Relaxed structures: amorphous In82Zn12W6 oxide

A learned potential made each cell by melting and quenching, and DFT then relaxed it at 0 K.

A cell of the glass, with its volume free (In32O59W2Zn5), relaxed in r2SCAN+rVV10:
98
Lattice="10.912 0 0 0 10.912 0 0 0 10.912" pbc="T T T"
W 1.361 8.284 0.127
In 4.899 3.314 0.504
O 5.233 9.791 0.646
Zn 8.629 0.293 0.775
In 2.089 5.133 0.772
O 7.158 1.471 0.931
O 5.905 7.091 0.873
O 4.222 1.402 1.211
In 8.08 3.371 1.178
O 2.092 9.886 1.338
O 7.828 9.583 1.365
O 0.092 8.315 1.585
O 2.564 7.082 1.75
In 4.274 8.256 1.788
O 0.901 1.851 2.019
O 3.417 3.967 2.02
In 5.895 0.259 2.14
O 6.269 3.938 2.263
Zn 2.852 2.149 2.446
O 0.733 5.161 2.391
In 6.586 6.001 2.541
O 8.598 6.371 2.508
In 9.091 8.446 2.508
O 8.988 3.008 3.033
In 1.103 10.816 3.026
In 0.966 7.109 3.162
O 4.791 9.707 3.376
In 0.13 3.511 3.538
O 4.852 6.854 3.471
O 9.948 10.431 3.46
In 3.383 5.238 3.696
O 6.799 1.096 3.882
O 2.699 1.01 4.012
In 6.642 3.325 4.249
O 7.783 8.508 4.214
In 8.995 1.252 4.271
O 10.279 7.73 4.276
O 1.674 9.153 4.364
O 1.968 3.933 4.628
O 6.989 5.381 4.707
In 8.855 6.239 4.743
In 5.819 8.37 4.715
O 2.18 6.703 4.817
O 4.68 3.999 4.853
Zn 3.972 10.802 4.965
O 10.745 2.027 5.096
O 10.296 4.835 5.223
Zn 3.098 2.588 5.429
In 9.389 9.214 5.473
O 7.874 2.61 5.78
O 4.747 1.543 6.005
In 6.692 0.785 6.128
W 1.831 8.66 6.131
O 5.491 9.929 6.112
O 8.609 0.002 6.247
In 1.29 5.361 6.205
In 5.023 5.436 6.326
O 5.988 7.251 6.484
O 2.522 10.362 6.622
In 9.811 3.252 6.656
O 8.907 7.432 6.672
O 3.424 8.018 6.656
O 0.158 9.679 6.888
O 0.842 7.36 7.047
O 3.169 5.156 7.177
O 2.491 2.237 7.312
In 1.098 0.683 7.664
O 0.505 4.343 7.822
In 5.04 8.708 7.795
In 4.211 1.164 7.983
O 10.285 1.705 8.048
In 7.631 6.356 7.955
O 8.6 4.29 8.093
O 5.983 5.035 8.094
O 6.926 1.276 8.248
In 10.089 8.179 8.363
In 8.806 0.372 8.572
In 2.77 3.886 8.743
In 6.824 3.269 8.752
O 4.53 10.335 8.941
O 6.134 7.532 9.143
O 8.321 9.341 9.052
O 4.624 2.713 9.285
O 9.188 6.636 9.426
In 10.28 4.847 9.505
O 1.964 0.852 9.671
O 0.492 9.121 9.735
Zn 5.44 5.949 10.11
O 1.374 3.73 10.302
O 9.927 0.474 10.442
O 3.808 5.005 10.417
O 0.964 6.574 10.5
O 3.081 8.435 10.458
O 6.692 4.217 10.625
In 6.899 8.741 10.625
In 0.416 1.933 10.808
In 3.455 10.724 10.753
O 9.714 3.418 10.88

A cell of the glass, with its volume free (In32O61W3Zn4), relaxed in r2SCAN+rVV10:
100
Lattice="10.938 0 0 0 10.938 0 0 0 10.938" pbc="T T T"
In 4.884 8.125 0.017
O 0.059 4.57 0.13
In 4.396 2.583 0.404
In 7.936 6.456 0.389
O 0.7 10.073 0.492
O 2.981 1.017 0.936
O 5.819 9.817 0.895
In 1.851 5.192 1.137
O 3.306 9.099 1.134
O 0.704 7.075 1.225
O 8.829 8.234 1.177
O 10.634 1.724 1.448
O 7.876 3.241 1.424
O 8.208 0.024 1.621
In 9.982 3.679 1.734
O 6.103 7.056 1.71
O 3.893 4.046 1.849
O 5.492 1.567 2.031
O 9.022 5.619 1.993
In 7.215 9.071 2.327
In 4.303 10.678 2.344
In 1.492 1.65 2.434
In 1.904 8.32 2.47
O 1.086 3.783 2.573
In 7.585 1.629 2.807
In 4.77 5.856 2.8
O 2.727 6.341 2.881
In 9.921 7.293 2.924
Zn 7.72 4.72 3.009
O 0.103 8.996 3.219
In 4.545 2.805 3.579
O 3.153 1.251 3.686
O 5.995 4.371 3.675
O 8.907 3.09 3.783
O 5.749 9.857 3.75
Zn 9.94 10.307 3.832
O 2.962 9.49 3.852
O 8.315 8.319 3.959
O 0.465 0.792 4.181
In 1.617 4.932 4.279
O 0.057 6.29 4.413
O 8.567 0.434 4.574
O 6.228 1.889 4.615
O 3.463 4.181 4.81
O 5.282 6.806 4.814
O 8.073 5.478 4.938
In 2.19 0.053 5.229
In 4.317 8.645 5.206
In 10.1 2.035 5.295
In 7.163 3.581 5.442
In 6.657 10.917 5.405
O 0.384 3.713 5.482
In 7.272 7.388 5.458
In 9.892 5.148 5.831
O 2.856 7.085 6.012
In 4.237 5.451 6.191
O 3.937 10.431 6.283
O 6.242 9.08 6.409
O 0.918 9.654 6.432
O 1.753 1.617 6.689
O 8.755 3.088 6.695
O 9.257 8.884 6.946
O 5.84 4.149 6.961
O 10.018 0.668 7.174
O 6.457 1.06 7.339
In 1.369 7.367 7.346
O 10.606 6.158 7.429
O 7.573 6.671 7.361
W 10.507 9.911 7.667
Zn 8.364 1.606 7.928
O 3.152 3.779 7.851
In 5.097 10.267 8.015
In 5.188 2.544 8.222
O 4.402 6.151 8.196
W 1.897 2.334 8.281
O 0.448 3.358 8.46
In 6.512 5.45 8.615
In 7.957 8.247 8.65
O 3.592 1.356 8.841
O 0.787 8.769 8.783
O 1.769 5.964 8.99
O 6.849 9.886 9.108
In 10.323 5.161 9.238
O 1.156 0.914 9.353
W 3.353 5.205 9.431
O 3.912 9.283 9.395
O 9.654 9.978 9.391
O 5.139 4.188 9.712
O 8.662 1.528 9.837
O 8.164 4.73 9.763
O 9.389 7.084 9.767
O 6.495 7.151 9.934
O 6.005 1.838 10.159
O 2.664 3.698 10.342
In 2.512 10.437 10.411
Zn 7.572 3.064 10.506
In 10.382 0.673 10.681
In 7.121 0.149 10.752
In 10.645 8.372 10.805
O 3.641 6.233 10.927

A cell of the glass, with its volume free (In32O59W2Zn5), relaxed in r2SCAN+rVV10:
98
Lattice="10.8647 0 0 0 10.8647 0 0 0 10.8647" pbc="T T T"
O 4.843 7.261 0.006
O 9.694 0.998 0.066
O 7.867 8.004 0.142
O 1.359 2.22 0.174
O 7.089 2.271 0.343
In 3.331 2.888 0.291
In 5.685 0.652 0.48
O 1.965 7.51 0.465
O 7.372 5.513 0.833
O 10.548 9.347 0.905
In 0.492 4.178 0.992
In 3.513 8.964 0.954
O 9.462 3.44 1.09
O 10.063 6.314 1.187
O 7.458 10.631 1.293
In 0.934 0.272 1.502
O 2.517 4.686 1.477
In 6.216 3.79 1.557
O 4.756 2.263 1.678
In 5.925 6.9 1.735
In 8.641 1.593 1.958
O 4.642 10.456 2.133
In 0.396 7.908 2.298
O 1.939 9.513 2.547
O 4.053 7.623 2.638
O 2.139 1.697 2.768
O 5.305 5.188 2.899
O 10.484 0.92 3.038
O 7.069 7.984 2.998
Zn 4.038 1.243 3.133
O 7.543 3.137 3.123
O 0.336 3.689 3.144
In 6.481 9.962 3.147
In 3.149 5.715 3.198
O 1.446 6.76 3.706
O 7.768 0.607 3.869
O 10.055 8.591 3.907
In 3.311 9.048 4.036
O 9.61 6.007 4.121
W 1.013 2.287 4.166
In 9.111 4.072 4.179
In 9.52 10.473 4.505
In 8.265 7.5 4.61
Zn 5.709 5.579 4.747
O 5.138 9.723 4.735
O 4.765 1.849 4.753
Zn 6.678 2.115 4.811
O 10.251 2.467 5.126
O 1.558 0.692 5.163
O 2.134 3.309 5.204
O 3.883 5.857 5.238
In 0.272 6.794 5.454
O 7.954 9.233 5.716
O 7.849 3.494 5.838
O 7.047 6.251 5.779
O 2.389 8.744 5.806
In 3.279 1.432 6.202
O 9.97 0.07 6.463
In 6.168 9.973 6.55
O 7.046 1.099 6.805
In 8.996 1.906 6.76
In 3.097 4.654 6.753
O 9.877 5.391 6.807
O 10.593 8.252 6.823
In 1.001 9.948 6.904
O 1.65 6.101 6.992
In 3.406 7.567 7.218
In 7.897 5.144 7.325
O 4.592 0.277 7.384
O 4.019 3.016 7.362
O 5.269 8.376 7.55
Zn 9.084 9.301 7.494
O 1.901 0.795 7.913
In 5.683 2.055 8.126
O 3.98 5.841 8.43
O 9.93 2.519 8.477
In 0.13 5.673 8.472
O 2.33 8.837 8.521
O 6.964 3.637 8.626
O 7.67 9.689 8.797
O 7.218 6.389 9.015
O 10.538 10.123 8.972
In 3.448 10.631 9.061
Zn 5.71 5.134 9.275
In 0.417 1.216 9.389
In 6.196 8.247 9.399
O 10.062 7.313 9.575
O 9.236 4.953 9.659
O 4.454 1.585 9.836
O 1.343 4.882 9.928
In 0.819 8.7 10.007
In 8.645 2.96 10.056
O 4.967 9.793 10.312
In 3.127 5.928 10.492
In 8.835 9.959 10.585
O 4.734 4.44 10.785
W 8.785 6.407 10.758
O 2.16 10.414 10.776

A cell of the glass, with its volume free (In32O59W2Zn5), relaxed in r2SCAN+rVV10:
98
Lattice="10.8705 0 0 0 10.8705 0 0 0 10.8705" pbc="T T T"
O 7.254 1.534 0.238
O 2.151 4.267 0.194
O 2.447 7.218 0.161
O 4.618 1.96 0.394
O 10.093 3.175 0.355
O 3.381 9.945 0.521
W 6.139 2.911 0.705
O 10.591 6.138 0.774
O 1.663 1.384 0.91
O 6.058 8.525 1.05
O 7.726 6.145 1.21
O 0.547 9.348 1.208
In 5.668 6.375 1.349
O 9.505 0.607 1.693
O 5.184 4.347 1.704
In 1.363 5.405 1.722
In 3.444 0.734 1.943
Zn 2.778 8.39 1.881
O 8.779 8.977 1.861
In 0.134 2.209 2.185
O 7.011 2.836 2.359
W 10.313 9.873 2.539
O 4.539 7.378 2.798
O 1.261 3.738 2.929
In 8.508 7.056 2.857
Zn 5.669 9.002 2.972
O 1.855 6.918 3.061
In 7.744 1.108 3.201
O 3.115 9.881 3.198
O 5.952 10.856 3.317
O 0.576 0.3 3.43
O 10.032 5.776 3.357
O 3.965 2.104 3.495
O 9.46 2.498 3.678
In 5.686 3.77 3.762
O 10.556 8.611 3.815
O 7.238 5.241 4.135
O 9.009 10.688 4.203
O 7.319 8.053 4.281
In 2.51 3.421 4.518
In 3.383 6.794 4.507
In 9.112 4.37 4.574
O 4.216 4.849 4.706
In 0.398 6.784 4.739
In 1.851 10.053 4.858
O 6.626 2.221 4.973
In 4.955 0.864 5.058
In 10.106 1.384 5.445
O 1.777 5.287 5.543
O 1.826 8.099 5.647
In 8.041 9.529 5.63
O 0.949 2.618 5.683
In 6.506 6.533 5.654
O 4.753 7.604 5.766
O 3.417 10.758 6.038
O 9.883 5.845 6.071
O 3.737 2.577 6.217
O 6.179 10.268 6.347
O 0.639 0.059 6.442
O 9.287 3.238 6.369
O 6.186 4.631 6.794
Zn 4.586 9.212 6.846
O 8.651 0.575 6.933
In 7.343 2.838 6.896
In 4.016 4.483 6.945
O 9.494 8.728 6.866
In 0.388 4.505 7.065
In 2.116 1.534 7.173
O 7.116 7.109 7.541
In 1.992 7.768 7.723
O 3.255 6.119 7.902
In 9.201 6.898 7.88
In 10.223 10.313 8.063
O 6.278 1.877 8.346
O 1.567 3.401 8.296
In 6.997 10.849 8.264
O 0.446 6.467 8.408
O 3.539 8.943 8.412
O 8.571 5.017 8.793
In 6.426 5.473 8.784
O 3.037 1.017 8.937
O 4.615 4.072 8.994
O 0.87 9.198 9.089
Zn 4.502 2.152 9.153
O 0.158 1.057 9.386
O 6.257 9.342 9.355
O 8.68 10.472 9.604
In 3.233 5.467 9.865
O 9.157 7.634 9.893
Zn 1.173 2.855 10.144
O 5.135 6.518 10.183
In 4.533 8.63 10.201
In 1.837 10.751 10.194
In 0.361 7.622 10.393
O 6.889 4.121 10.496
In 9.282 1.345 10.559
In 9.048 5.069 10.808
In 7.768 8.859 10.756

A cell of the glass, with its volume free (In32O61W3Zn4), relaxed in r2SCAN+rVV10:
100
Lattice="11.1154 0 0 0 11.1154 0 0 0 11.1154" pbc="T T T"
In 8.829 0.485 0.138
O 6.385 3.085 0.118
O 2.294 10.28 0.238
O 0.411 7.72 0.35
O 1.073 1.843 0.374
O 8.716 5.726 0.468
O 1.331 4.581 0.832
O 8.87 2.463 0.868
In 10.714 3.355 0.941
O 5.633 6.267 0.948
O 10.487 10.482 0.934
O 3.016 7.763 1.042
In 5.048 4.213 1.332
In 3.232 0.786 1.413
O 8.433 8.467 1.406
In 6.562 9.742 1.478
In 1.367 8.946 1.859
In 7.527 6.525 1.971
O 4.729 10.541 2.016
O 7.862 0.206 2.057
In 7.252 2.345 2.157
O 5.163 2.229 2.339
In 4.377 7.049 2.516
O 6.823 4.477 2.562
In 9.487 9.935 2.705
O 2.498 2.305 2.827
O 6.123 8.207 2.897
O 2.144 10.691 2.896
In 1.811 4.313 2.966
O 3.828 5.014 3.034
O 10.831 3.69 3.096
O 1.076 6.128 3.614
O 11.114 8.869 3.61
O 3.101 8.244 3.653
O 10.528 1.053 3.772
O 8.531 6.299 3.879
In 4.029 10.07 3.915
O 8.327 2.904 3.981
In 1.523 1.022 4.192
In 4.293 2.522 4.152
In 10.368 5.573 4.316
O 8.295 9.648 4.358
In 7.121 4.846 4.618
W 9.83 2.402 4.822
O 5.665 6.426 4.82
In 1.561 7.714 4.906
O 3.652 0.746 5.048
In 6.669 8.313 4.97
O 2.724 3.554 5.244
O 5.591 3.566 5.37
In 4.039 5.298 5.439
O 10.508 3.885 5.649
In 9.682 8.873 5.631
O 5.196 9.67 5.59
O 1.679 9.659 5.933
O 10.888 7.179 5.982
O 0.643 1.319 6.087
O 8.947 1.615 6.143
O 2.748 6.692 6.236
O 8.054 7.911 6.443
O 7.729 4.792 6.619
O 10.258 10.438 6.938
In 4.676 11.053 7.036
W 1.018 10.816 7.096
In 2.971 2.756 7.188
O 2.613 0.61 7.524
In 6.181 3.689 7.524
O 4.164 4.605 7.539
O 4.927 1.92 7.805
Zn 11.086 6.871 7.834
O 7.002 10.637 7.827
In 7.79 6.47 7.859
In 8.669 0.79 7.975
Zn 3.052 6.193 8.038
O 6.215 7.896 8.406
O 1.611 3.031 8.67
O 1.048 10.035 8.746
O 7.467 2.411 8.77
Zn 0.205 4.294 8.844
O 1.246 5.934 8.895
O 9.556 6.725 8.916
O 4.78 10.273 9.015
O 6.65 5.201 9.172
W 6.669 9.416 9.237
O 9.96 0.681 9.533
O 3.592 7.202 9.572
O 8.352 9.084 9.772
In 5.705 1.579 9.853
O 10.072 3.767 10.048
Zn 5.189 6.136 10.119
In 8.058 4.047 10.358
In 0.629 0.067 10.479
In 3.707 9.08 10.458
O 6.899 0.011 10.556
In 2.441 3.169 10.554
O 3.856 1.674 10.772
O 3.735 4.773 10.839
In 1.985 6.357 10.934
In 9.549 7.548 10.879
O 5.784 8.804 10.865

A cell of the glass, with its volume free (In32O59W2Zn5), relaxed in r2SCAN+rVV10:
98
Lattice="10.8236 0 0 0 10.8236 0 0 0 10.8236" pbc="T T T"
O 10.746 0.128 0.014
Zn 10.096 6.566 0.021
O 2.586 9.084 0.24
In 3.733 3.167 0.512
Zn 1.973 5.742 0.532
O 8.286 8.139 0.634
W 9.423 9.562 0.633
O 5.822 10.193 0.597
O 5.673 2.19 0.84
In 1.808 0.218 0.894
Zn 0.121 3.066 0.906
In 7.497 3.382 0.943
O 6.809 5.376 1.14
O 9.263 2.499 1.477
O 1.628 3.999 1.468
Zn 4.97 6.097 1.639
O 0.047 8.903 1.648
O 9.733 6.15 2.021
O 8.781 10.487 2.072
In 5.261 0.502 2.186
O 4.047 4.456 2.2
O 1.911 6.675 2.183
In 2.642 8.627 2.421
O 1.015 1.365 2.503
O 4.622 8.024 2.538
O 3.23 10.652 2.53
In 7.904 5.865 2.978
In 9.847 1.38 3.127
O 7.315 3.579 3.185
In 0.073 7.367 3.23
In 2.13 4.836 3.353
O 6.621 0.06 3.647
O 5.856 5.844 3.642
O 4.544 1.85 3.679
In 5.305 3.798 3.754
O 6.992 7.857 3.77
In 2.538 1.221 4.115
In 8.094 9.505 4.131
W 5.18 7.565 4.277
O 1.627 8.617 4.297
O 3.623 6.462 4.45
O 9.963 2.91 4.575
O 0.791 5.902 4.721
O 9.451 0.096 4.755
O 2.35 3.346 4.829
O 9.715 8.185 4.798
O 8.389 5.548 5.029
O 4.703 9.192 5.063
In 8.069 3.432 5.183
In 5.576 0.55 5.339
O 1.129 0.74 5.519
In 0.318 9.657 5.694
O 5.515 4.157 5.796
In 2.282 6.936 5.912
O 7.039 1.834 6.068
In 0.542 2.774 6.09
O 3.849 1.154 6.236
In 10.052 6.369 6.171
O 5.533 7.169 6.204
O 7.112 9.875 6.412
In 8.573 0.62 6.615
In 3.748 3.396 6.589
In 6.963 5.82 6.717
O 0.851 7.909 7.022
O 7.899 4.021 7.234
O 10.751 4.64 7.255
O 2.933 5.39 7.282
In 5.455 8.942 7.36
O 9.842 2.006 7.524
O 8.586 6.97 7.491
O 9.939 10.114 7.489
O 1.981 2.653 7.672
Zn 6.367 3.332 8.235
In 3.371 1.022 8.391
O 3.647 8.112 8.427
In 8.628 8.793 8.44
O 4.614 2.761 8.494
O 1.754 10.504 8.579
In 9.282 3.783 8.743
In 1.476 4.455 8.719
O 6.091 5.379 8.651
O 5.098 10.584 8.76
In 0.081 0.877 8.899
In 4.186 6.088 8.862
O 6.637 8.277 9.03
In 1.443 8.447 9.098
O 7.582 2.579 9.705
O 0.176 3.025 9.78
O 1.039 6.349 9.787
O 10.239 8.425 9.86
O 8.429 10.45 9.947
In 6.59 0.734 10.042
O 3.159 4.726 10.095
O 8.826 5.292 10.122
In 7.087 6.528 10.193
In 4.605 8.98 10.308
O 2.959 1.451 10.548
O 4.911 6.952 10.736
